Relaxed surfaces of Sm2MgHfO6 (P21/c)

Miller indices refer to the conventional cell with roughly a = 5.5 Å, b = 5.7 Å, c = 9.6 Å, beta = 124.7°. A slab's termination, or an adsorbate's site, needn't be the most stable one. Unless it was free, the lattice is the bulk crystal's, which may come from another functional.

A (111) slab (8 Hf, 8 Mg, 48 O and 16 Sm atoms), relaxed in r2SCAN:
80
Lattice="7.9459 0 0 -0.4127 11.1788 0 0 0 26.3123" pbc="T T F"
O 3.379 3.85 7.819
O 7.641 7.475 7.988
O 3.55 9.131 8.049
O 0.228 1.833 8.087
O 5.766 10.837 8.38
Sm 5.846 8.48 8.739
Hf 3.891 5.345 8.907
Sm 1.554 8.423 8.872
Sm 2.115 2.5 9.043
Sm 6.374 2.689 9.032
O 5.953 4.973 8.951
Mg -0.095 5.741 8.996
Hf 3.875 10.908 8.959
Mg 0.071 0.095 9.065
O 2.004 6.184 9.125
O 1.76 11.075 9.315
O 4.355 1.686 9.648
O 0.465 3.912 10.031
O 4.578 7.117 10.068
O 7.46 9.46 10.072
O 7.396 1.194 10.646
O 3.625 4.451 10.634
O 4.176 10.121 10.733
O 7.638 6.578 10.853
O 1.902 8.34 11.169
Sm 1.847 5.764 11.494
O 2.105 2.08 11.552
Sm 5.67 5.674 11.574
Mg 4.077 2.714 11.669
Hf 0.166 2.788 11.747
Mg 3.912 8.329 11.725
O 6.076 3.372 11.765
Hf -0.07 8.389 11.816
Sm 2.105 10.993 11.755
Sm 5.954 10.945 12.068
O 5.894 8.458 12.386
O 4.554 1.037 12.791
O 3.606 6.586 12.755
O 0.194 10.225 12.772
O 0.736 4.358 12.956
O 3.238 9.602 13.356
O 7.778 1.745 13.521
O 3.78 3.736 13.541
O 0.368 7.375 13.557
O 6.025 5.503 13.927
Sm 5.965 3.016 14.244
Hf 4.043 5.572 14.496
O 5.844 10.589 14.547
Mg 0.309 0.068 14.643
Sm 1.868 2.967 14.557
Mg 0.061 5.631 14.587
Hf 3.808 11.172 14.565
Sm 6.249 8.287 14.738
O 2.281 0.701 14.76
Sm 2.127 8.196 14.818
O 2.072 5.62 15.143
O 4.282 7.382 15.459
O 7.743 3.84 15.58
O 4.936 1.588 15.666
O 0.349 9.51 15.678
O 4.459 4.501 16.24
O 7.342 6.844 16.244
O 3.508 10.049 16.282
O 0.031 1.096 16.664
O 2.213 2.885 16.998
Mg 4.315 2.687 17.247
O 1.97 7.777 17.187
Sm 5.958 0.093 17.28
Sm 2.271 0.282 17.269
Mg 4.069 8.22 17.316
Hf 0.099 3.052 17.353
Sm 2.419 5.538 17.44
Hf 0.082 8.615 17.405
O 5.967 8.988 17.361
Sm 6.073 5.481 17.573
O 6.153 3.124 17.932
O 4.158 0.949 18.225
O 0.423 4.83 18.263
O 4.278 6.486 18.324
O 0.594 10.11 18.494

A (11-3) slab (8 Hf, 8 Mg, 48 O and 16 Sm atoms), relaxed in r2SCAN:
80
Lattice="7.9459 0 0 0.2951 11.2658 0 0 0 27.0196" pbc="T T F"
O 0.525 4.204 7.909
O 7.776 6.754 8.329
O 0.416 0.853 8.399
O 4.023 4.726 8.453
O 6.129 2.655 8.921
Sm 6.221 5.189 8.909
Sm 2.037 5.507 8.982
Hf 0.203 2.758 9.126
O 2.321 7.964 9.274
O 6.268 9.176 9.251
Mg 4.208 2.907 9.39
Hf 8.152 8.317 9.377
Mg 4.351 8.359 9.513
Sm 6.467 0.167 9.592
Sm 2.052 0.269 9.792
O 2.206 2.661 9.867
O 4.318 0.826 10.144
O 5.059 6.78 10.443
O 7.681 4.363 10.523
O 0.78 10.083 10.462
O 7.727 1.513 10.997
O 4.598 3.809 11.135
O 7.998 7.475 11.149
O 3.966 9.491 11.086
O 2.336 5.701 11.362
Sm 2.192 8.227 11.941
Mg 0.353 5.608 12.041
Hf 4.33 5.619 12.002
Hf 4.203 0.014 12.102
O 2.209 0.609 12.141
Sm 6.039 8.328 12.086
O 6.442 10.648 12.102
Sm 2.532 2.946 12.205
Sm 6.524 3.029 12.18
Mg 0.473 11.213 12.254
O 6.299 5.626 12.722
O 4.685 1.742 13.068
O 0.618 3.83 13.143
O 3.981 7.337 13.17
O 1.165 9.635 13.38
O 3.693 4.456 13.64
O 0.877 6.754 13.849
O 4.24 10.261 13.876
O 7.824 1.084 13.952
O 6.504 8.466 14.298
Mg 4.385 2.878 14.766
Sm 2.325 11.146 14.814
Sm 6.279 11.062 14.84
O 2.353 2.217 14.878
Hf 0.359 2.812 14.917
O 6.361 3.444 14.917
Sm 6.764 5.763 14.933
Hf 0.528 8.472 15.018
Mg 4.504 8.484 14.978
Sm 2.666 5.864 15.079
O 2.521 8.391 15.658
O 0.892 4.6 15.933
O 4.806 6.616 15.87
O 8.206 10.282 15.885
O 4.781 1.312 16.023
O 5.123 9.728 16.497
O 4.078 4.008 16.558
O 7.745 7.312 16.577
O 0.245 2 16.875
O 2.357 0.165 17.152
Sm 2.511 2.557 17.227
Sm 6.041 2.658 17.427
Mg 0.507 5.732 17.506
Hf 4.652 5.774 17.642
Mg 0.65 11.184 17.63
O 2.536 6.127 17.745
O 6.535 4.916 17.768
Hf 4.359 0.068 17.893
Sm 2.82 8.584 18.037
O 6.379 0.17 18.098
Sm 6.583 8.903 18.11
O 4.147 1.973 18.621
O 0.835 9.365 18.567
O 5.027 7.337 18.691
O 4.332 9.888 19.11

A (010) slab (4 Hf, 4 Mg, 24 O and 8 Sm atoms), relaxed in r2SCAN:
40
Lattice="5.4921 0 0 -0.0851 7.9326 0 0 0 26.3829" pbc="T T F"
O 1.911 0.149 8.027
O 1.82 3.836 8.011
O 4.887 1.98 8.555
Sm 2.531 6.04 8.655
Mg 0.115 0.106 8.951
Hf 0.065 3.828 8.984
O 0.327 5.94 9.024
Sm 2.703 1.926 9.058
O 3.83 4.451 9.98
O 3.756 7.479 10.051
O 1 0.431 10.721
O 0.979 3.455 10.658
Sm 5.248 5.986 11.368
O 3.341 1.976 11.455
Hf 2.722 0.04 11.747
Mg 2.711 3.937 11.693
O 2.043 5.954 11.887
Sm 0.034 1.941 12.19
O 4.351 4.448 12.894
O 4.289 7.484 12.907
O 1.647 0.482 13.489
O 1.586 3.518 13.476
Sm 2.737 5.907 14.193
O 4.832 1.988 14.496
Hf 5.426 4.006 14.635
Mg -0.077 7.903 14.69
O 0.553 5.943 14.927
Sm 2.544 2.02 15.015
O 3.703 4.397 15.662
O 3.683 7.421 15.725
O 1.052 3.513 16.332
O 1.127 0.485 16.403
Sm 5.407 5.892 17.325
O 3.115 1.974 17.359
Mg 2.819 4.072 17.431
Hf 2.769 7.794 17.399
Sm 5.319 2.074 17.728
O 2.099 5.946 17.827
O 4.615 4.115 18.356
O 4.523 7.802 18.372

A (10-1) slab (4 Hf, 4 Mg, 24 O and 8 Sm atoms), relaxed in r2SCAN:
40
Lattice="5.7424 0 0 0 7.933 0 0 0 25.8599" pbc="T T F"
O 4.901 4.185 7.971
O 4.809 7.815 7.969
O 3.046 2.039 8.387
Sm 0.161 5.968 8.735
Hf 3.005 0.099 8.846
Sm 5.424 2.145 8.759
Mg 3.04 4.002 8.852
O 2.524 5.993 9.024
O 1.176 0.527 9.853
O 1.173 3.577 9.962
O 3.889 0.36 10.571
O 3.977 3.566 10.589
O 5.425 5.978 10.903
Sm 2.46 2.017 11.397
Mg 5.724 0.046 11.538
Hf 5.719 4.007 11.593
Sm 3.166 6.005 11.636
O 0.21 2.05 12.202
O 1.688 7.495 12.631
O 1.646 4.596 12.681
O 4.559 4.552 13.229
O 4.517 7.451 13.178
O 3.081 2.064 13.658
Sm 0.295 6.042 14.224
Hf 2.848 0.107 14.267
Mg 2.853 4.068 14.321
Sm 5.331 2.096 14.463
O 2.554 6.069 14.957
O 1.106 0.547 15.271
O 1.018 3.754 15.289
O 4.045 0.537 15.898
O 4.047 3.587 16.007
O 5.395 6.054 16.836
Mg 0.169 0.112 17.008
Hf 0.134 4.015 17.013
Sm 2.553 1.969 17.101
Sm 3.033 6.079 17.125
O 0.175 2.075 17.473
O 1.938 4.232 17.89
O 2.03 7.861 17.889

A (11-3) slab (8 Hf, 8 Mg, 48 O and 16 Sm atoms), relaxed in r2SCAN:
80
Lattice="7.9459 0 0 0.2951 11.2658 0 0 0 26.258" pbc="T T F"
O 7.618 0.883 8.004
O 3.905 4.795 8.06
O 8.107 6.404 8.073
O 3.904 10.425 8.067
O 6.105 8.602 8.317
Sm 6.015 10.953 8.748
Sm 5.941 5.599 8.916
Mg 4.159 8.615 8.946
Sm 2.004 11.116 8.869
O 2.035 2.173 9.017
Hf 7.921 2.593 9.01
Mg 3.956 2.998 8.971
Hf 7.926 8.16 9.019
O 6.052 3.349 9.066
Sm 2.217 5.759 9.092
O 2.076 8.386 9.278
O 0.656 4.329 10.033
O 4.279 6.769 9.962
O 7.801 10.05 9.977
O 4.609 1.212 10.124
O 7.345 7.175 10.585
O 4.608 9.553 10.69
O 7.703 1.769 10.773
O 3.678 3.921 10.76
O 2.016 0.016 11.116
Sm 1.897 2.637 11.516
Sm 5.719 2.745 11.593
Hf 4.009 0.042 11.74
O 6.054 5.025 11.747
Mg 0.146 5.574 11.676
O 2.116 6.293 11.652
Mg 0.324 11.193 11.723
Hf 4.077 5.693 11.766
Sm 2.574 8.575 11.759
Sm 6.335 8.682 11.984
O 6.281 11.162 12.357
O 0.611 9.341 12.67
O 3.677 1.767 12.802
O 4.591 7.411 12.792
O 0.758 4.013 12.954
O 3.687 10.071 13.304
O 0.473 1.052 13.456
O 7.8 6.673 13.466
O 3.834 4.743 13.588
O 6.11 2.922 13.901
Sm 6.055 5.402 14.274
Hf 0.141 2.777 14.518
Mg 4.121 2.892 14.536
Sm 1.871 5.509 14.499
Hf 0.368 8.391 14.492
O 6.337 9.059 14.511
O 2.329 7.791 14.606
Mg 4.299 8.51 14.582
Sm 6.377 0.073 14.665
Sm 2.253 0.182 14.742
O 2.134 2.803 15.142
O 4.393 1.049 15.485
O 0.767 10.163 15.498
O 7.783 4.531 15.568
O 5.046 6.909 15.673
O 7.487 1.606 16.134
O 3.789 9.755 16.225
O 4.59 4.034 16.281
O 8.112 7.315 16.296
O 2.369 5.698 16.98
Hf 4.175 0.226 17.248
O 2.115 0.646 17.241
Hf 4.465 5.924 17.239
Sm 2.228 8.325 17.166
O 6.339 10.735 17.192
Mg 0.286 5.469 17.312
Sm 6.45 8.485 17.342
Mg 0.489 11.086 17.287
Sm 2.441 2.968 17.389
Sm 6.376 3.131 17.51
O 6.286 5.482 17.941
O 0.541 3.659 18.192
O 4.284 7.68 18.185
O 0.54 9.29 18.198
O 4.478 1.935 18.254

A (001) slab (4 Hf, 4 Mg, 24 O and 8 Sm atoms), relaxed in r2SCAN:
40
Lattice="5.4921 0 0 0 5.7424 0 0 0 31.3042" pbc="T T F"
O 3.486 2.741 7.705
Sm 0.072 3.265 8.033
O 0.991 1.742 9.242
O 1.549 4.475 9.218
Hf 2.785 2.743 9.567
Mg 0.163 0.024 9.888
O 4.458 4.031 10.006
O 3.969 1.196 10.278
O 2.227 3.103 11.621
O 0.768 0.278 11.741
Sm 5.48 2.558 11.662
Sm 2.952 5.359 11.65
O 4.506 4.052 13.121
O 3.92 1.107 13.221
Mg 2.851 2.859 13.633
Hf 0.102 0.01 13.69
O 1.758 4.587 14.134
O 1.184 1.718 14.166
Sm 2.78 0.341 15.611
O 3.534 2.617 15.65
Sm 0.263 3.212 15.694
O 5.002 5.488 15.655
O 1.86 4.589 17.138
O 1.286 1.716 17.171
Hf 2.941 2.882 17.614
Mg 0.193 5.73 17.671
O 4.615 3.979 18.083
O 4.03 1.181 18.183
O 2.276 3.149 19.563
Sm 3.056 5.429 19.642
O 0.817 0.231 19.683
Sm 0.092 2.488 19.654
O 4.567 4.067 21.026
O 4.078 1.16 21.298
Mg 2.881 2.895 21.416
Hf 0.259 5.615 21.737
O 1.495 1.604 22.086
O 2.053 4.613 22.063
Sm 2.971 0.394 23.271
O 5.05 5.612 23.6

A (111) slab (12 Hf, 12 Mg, 72 O and 24 Sm atoms), relaxed in r2SCAN with the first 42 atoms held:
120
Lattice="7.9459 0 0 -0.4127 11.1788 0 0 0 31.9452" pbc="T T F"
O 0.717 4.376 12.949
O 3.256 9.584 13.363
O 7.725 1.713 13.479
O 0.408 7.342 13.487
O 3.823 3.752 13.607
O 6.031 5.559 13.94
Sm 5.973 2.994 14.337
Sm 1.863 2.913 14.457
O 5.84 10.537 14.509
O 2.283 0.628 14.62
Mg 0.089 5.582 14.564
Hf 4.062 5.582 14.564
Mg -0.118 11.171 14.564
Hf 3.855 11.171 14.564
Sm 6.26 8.251 14.672
Sm 2.151 8.17 14.792
O 2.092 5.605 15.189
O 4.3 7.412 15.521
O 7.716 3.822 15.641
O 0.398 9.451 15.65
O 4.867 1.58 15.766
O 7.406 6.788 16.179
O 4.558 4.545 16.304
O 3.517 10.095 16.295
O 0.027 0.956 16.424
O 2.235 2.763 16.756
Sm 2.177 0.198 17.153
Sm 6.013 0.117 17.273
O 2.044 7.74 17.325
Hf 0.266 2.785 17.381
Mg 4.239 2.785 17.381
Hf 0.059 8.375 17.381
Mg 4.032 8.375 17.381
O 6.02 9.01 17.436
Sm 2.464 5.454 17.488
Sm 6.301 5.373 17.609
O 6.242 2.808 18.005
O 0.504 4.615 18.338
O 3.92 1.026 18.458
O 4.548 6.654 18.466
O 0.658 9.962 18.582
O 3.61 3.991 18.996
O 3.387 3.825 7.853
O 7.629 7.472 7.97
O 0.23 1.836 8.068
O 3.538 9.147 8.052
O 5.748 10.854 8.389
Sm 5.832 8.479 8.721
O 5.944 4.97 8.931
Hf 3.89 5.338 8.927
Sm 1.549 8.414 8.854
Mg 0.069 0.1 9.048
Sm 6.364 2.687 8.994
Mg -0.106 5.736 8.987
Hf 3.857 10.919 8.98
Sm 2.102 2.494 9.07
O 2 6.182 9.121
O 1.752 11.106 9.336
O 4.357 1.691 9.687
O 0.447 3.908 10.017
O 7.454 9.457 10.037
O 4.571 7.121 10.072
O 7.397 1.214 10.619
O 3.624 4.471 10.669
O 4.163 10.129 10.749
O 7.627 6.576 10.828
O 1.904 8.339 11.148
Sm 1.841 5.789 11.51
O 2.099 2.114 11.626
Sm 5.662 5.696 11.607
Mg 4.093 2.739 11.7
Hf 0.117 2.81 11.739
Mg 3.904 8.334 11.729
O 6.066 3.403 11.789
Hf -0.066 8.387 11.773
Sm 2.11 11.023 11.807
Sm 5.957 10.963 12.032
O 5.898 8.432 12.365
O 0.172 10.216 12.727
O 4.587 1.057 12.814
O 3.587 6.608 12.812
O 0.741 1.76 19.134
O -0.26 7.31 19.131
O 3.742 9.33 19.218
O 5.962 11.114 19.58
Sm 5.904 8.584 19.913
Sm 1.805 8.524 20.138
Mg 0.424 0.033 20.216
O 6.208 4.965 20.156
Mg 0.234 5.629 20.246
Hf 4.211 5.557 20.206
Hf 3.981 11.159 20.172
Sm 6.612 2.672 20.338
O 2.229 6.253 20.319
Sm 2.487 2.578 20.435
O 2.423 0.029 20.797
O 4.646 1.792 21.117
O -0.248 9.417 21.196
O 0.703 3.896 21.276
O 4.877 7.153 21.326
O 7.702 1.246 21.873
O 3.88 4.459 21.928
O 4.406 10.089 21.909
O -0.029 6.676 22.258
O 2.162 8.441 22.609
O 2.327 2.185 22.825
Sm 2.225 5.874 22.875
Mg 4.259 8.268 22.897
Mg 4.433 2.631 22.958
Hf 0.437 3.03 23.018
O 6.329 3.397 23.014
Sm 5.909 5.68 22.951
Hf 0.057 8.627 22.966
Sm 2.366 11.132 23.091
Sm 6.028 11.067 23.224
O 6.112 8.692 23.556
O 4.097 6.532 23.877
O 0.376 10.399 23.893
O 4.644 0.896 23.975
O 0.94 4.542 24.092

A (11-3) slab (12 Hf, 12 Mg, 72 O and 24 Sm atoms), relaxed in r2SCAN with the first 42 atoms held:
120
Lattice="7.9459 0 0 0.2951 11.2658 0 0 0 32.609" pbc="T T F"
O 1.13 9.655 13.319
O 3.728 4.436 13.7
O 0.87 6.723 13.832
O 7.833 1.082 13.871
O 4.236 10.314 13.943
O 6.492 8.51 14.272
Sm 6.385 11.043 14.7
Sm 2.276 11.164 14.781
O 2.353 2.198 14.931
Hf 0.383 2.822 14.907
Mg 4.356 2.822 14.907
O 6.36 3.446 14.884
Hf 0.531 8.455 14.907
Mg 4.504 8.455 14.907
Sm 6.731 5.746 15.033
Sm 2.622 5.866 15.114
O 2.516 8.4 15.542
O 0.879 4.562 15.943
O 4.772 6.596 15.871
O 8.138 10.187 15.982
O 4.985 1.208 16.114
O 7.878 7.254 16.495
O 5.019 9.541 16.627
O 0.145 1.866 16.738
O 4.037 3.9 16.666
O 2.401 0.063 17.067
Sm 2.294 2.596 17.495
Sm 6.131 2.716 17.576
Mg 0.413 0.007 17.702
Hf 4.386 0.007 17.702
O 6.503 5.016 17.725
Mg 0.56 5.64 17.702
Hf 4.533 5.64 17.702
O 2.564 6.265 17.678
Sm 2.935 8.564 17.828
Sm 6.772 8.685 17.908
O 6.666 11.218 18.337
O 5.029 7.38 18.738
O 0.976 9.414 18.666
O 4.047 1.739 18.777
O 1.189 4.026 18.909
O 4.082 10.073 19.29
O 0.529 4.227 7.936
O 7.763 6.78 8.298
O 0.421 0.884 8.387
O 4.025 4.731 8.469
O 6.121 2.659 8.893
Sm 6.224 5.205 8.913
Sm 2.051 5.505 9.011
Hf 0.191 2.778 9.147
O 2.33 7.962 9.29
O 6.261 9.174 9.269
Mg 4.215 2.922 9.408
Hf 8.153 8.325 9.357
Mg 4.357 8.348 9.513
Sm 6.462 0.189 9.558
Sm 2.062 0.298 9.767
O 2.203 2.672 9.886
O 4.324 0.835 10.162
O 0.777 10.106 10.415
O 7.647 4.372 10.536
O 5.053 6.766 10.455
O 7.683 1.517 10.979
O 8.008 7.467 11.121
O 3.982 9.481 11.097
O 4.599 3.799 11.167
O 2.349 5.708 11.388
Sm 2.208 8.2 11.898
Sm 6.051 8.303 12.042
Hf 4.196 0.003 12.112
O 2.21 0.603 12.121
Mg 0.349 5.591 12.065
Hf 4.349 5.604 12.059
O 6.439 10.635 12.129
Sm 2.574 2.938 12.243
Sm 6.515 3.025 12.239
Mg 0.48 11.223 12.184
O 6.305 5.648 12.759
O 4.689 1.706 13.123
O 0.647 3.807 13.11
O 3.991 7.363 13.145
O 0.925 1.099 19.464
O 4.27 4.655 19.499
O 0.227 6.756 19.486
O 6.558 2.814 19.85
Sm 6.347 5.437 20.37
Sm 2.342 5.524 20.366
Mg 4.731 8.505 20.425
Mg 4.567 2.871 20.544
O 2.706 7.859 20.488
Hf 0.72 8.459 20.497
O 6.719 9.093 20.48
Sm 6.812 0.159 20.567
Hf 0.568 2.858 20.55
Sm 2.708 0.263 20.711
O 2.567 2.754 21.221
O 0.318 4.664 21.442
O 4.854 0.995 21.488
O 1.23 10.247 21.512
O 5.179 6.945 21.63
O 5.215 4.09 22.073
O 7.81 1.696 22.154
O 4.434 9.622 22.194
O 0.593 7.627 22.447
O 2.714 5.79 22.723
Sm 2.854 8.164 22.842
Mg 0.56 0.115 23.096
Sm 6.4 8.273 23.051
Mg 0.702 5.54 23.201
Hf 4.709 0.137 23.252
O 2.586 0.5 23.319
O 6.897 10.554 23.34
Hf 4.726 5.684 23.462
Sm 2.865 2.957 23.598
Sm 6.638 3.257 23.696
O 6.741 5.803 23.716
O 0.892 3.731 24.139
O 4.495 7.578 24.222
O 5.099 1.683 24.311
O 4.388 4.235 24.673
